Relaxed surfaces of HfZrC2 (P4/nmm)

Miller indices refer to the conventional cell with roughly a = 3.3 Å, c = 9.4 Å. A slab's termination, or an adsorbate's site, needn't be the most stable one. Unless it was free, the lattice is the bulk crystal's, which may come from another functional.

A (001) slab (8 C, 4 Hf and 4 Zr atoms), relaxed in r2SCAN:
16
Lattice="3.3063 0 0 0 3.3063 0 0 0 31.3447" pbc="T T F"
C 0.827 0.827 7.53
Zr 2.48 2.48 7.583
C 2.48 2.48 9.826
Hf 0.827 0.827 9.858
C 0.827 0.827 12.136
Hf 2.48 2.48 12.16
Zr 0.827 0.827 14.495
C 2.48 2.48 14.482
Zr 2.48 2.48 16.849
C 0.827 0.827 16.863
Hf 0.827 0.827 19.184
C 2.48 2.48 19.209
C 0.827 0.827 21.519
Hf 2.48 2.48 21.487
Zr 0.827 0.827 23.762
C 2.48 2.48 23.815

A (001) slab with C2Zr2 beyond the crystal's formula (6 C, 2 Hf and 4 Zr atoms), relaxed in r2SCAN:
12
Lattice="3.3063 0 0 0 3.3063 0 0 0 26.7311" pbc="T T F"
C 2.48 2.48 7.528
Zr 0.827 0.827 7.597
C 0.827 0.827 9.859
Zr 2.48 2.48 9.892
Hf 0.827 0.827 12.21
C 2.48 2.48 12.209
C 0.827 0.827 14.522
Hf 2.48 2.48 14.521
Zr 0.827 0.827 16.84
C 2.48 2.48 16.872
Zr 2.48 2.48 19.134
C 0.827 0.827 19.203

A (001) slab with C2Hf2 beyond the crystal's formula (6 C, 4 Hf and 2 Zr atoms), relaxed in r2SCAN:
12
Lattice="3.3063 0 0 0 3.3063 0 0 0 26.6692" pbc="T T F"
C 2.48 2.48 7.51
Hf 0.827 0.827 7.588
C 0.827 0.827 9.794
Hf 2.48 2.48 9.84
C 2.48 2.48 12.134
Zr 0.827 0.827 12.158
C 0.827 0.827 14.535
Zr 2.48 2.48 14.512
Hf 0.827 0.827 16.829
C 2.48 2.48 16.875
Hf 2.48 2.48 19.081
C 0.827 0.827 19.159

A (001) slab with HfZr beyond the crystal's formula (14 C, 8 Hf and 8 Zr atoms), relaxed in r2SCAN:
30
Lattice="3.3063 0 0 0 6.6127 0 0 0 31.3447" pbc="T T F"
C 0.827 0.827 7.537
Zr 2.48 2.377 7.603
Zr 2.48 5.889 7.603
C 2.48 2.491 9.783
C 2.48 5.775 9.783
Hf 0.827 0.827 9.898
Hf 0.827 4.133 9.931
C 0.827 0.827 12.133
C 0.827 4.133 12.11
Hf 2.48 2.471 12.193
Hf 2.48 5.796 12.194
Zr 0.827 0.827 14.504
C 2.48 2.481 14.474
Zr 0.827 4.133 14.505
C 2.48 5.785 14.477
Zr 2.48 2.479 16.84
Zr 2.48 5.786 16.84
C 0.827 0.825 16.871
C 0.827 4.134 16.868
Hf 0.827 0.835 19.152
C 2.48 2.48 19.212
Hf 0.827 4.123 19.151
C 2.48 5.786 19.235
Hf 2.48 2.479 21.447
Hf 2.48 5.786 21.413
C 0.827 0.815 21.562
C 0.827 4.144 21.562
Zr 0.827 0.929 23.742
Zr 0.827 4.03 23.742
C 2.48 2.48 23.807

A (001) slab with C2Zr4 beyond the crystal's formula (10 C, 4 Hf and 8 Zr atoms), relaxed in r2SCAN:
22
Lattice="3.3063 0 0 0 6.6127 0 0 0 26.7311" pbc="T T F"
C 2.48 5.787 7.539
Zr 0.827 0.721 7.629
Zr 0.827 4.238 7.627
C 0.827 0.836 9.82
C 0.827 4.124 9.817
Zr 2.48 5.785 9.937
Zr 2.48 2.48 9.961
Hf 0.827 0.818 12.231
C 2.48 2.478 12.19
Hf 0.827 4.141 12.228
C 2.48 5.789 12.215
C 0.827 0.828 14.541
Hf 2.48 2.488 14.5
C 0.827 4.13 14.516
Hf 2.48 5.778 14.503
Zr 0.827 0.826 16.77
Zr 0.827 4.134 16.794
C 2.48 2.471 16.911
C 2.48 5.795 16.914
Zr 2.48 2.585 19.102
Zr 2.48 5.681 19.104
C 0.827 4.132 19.192
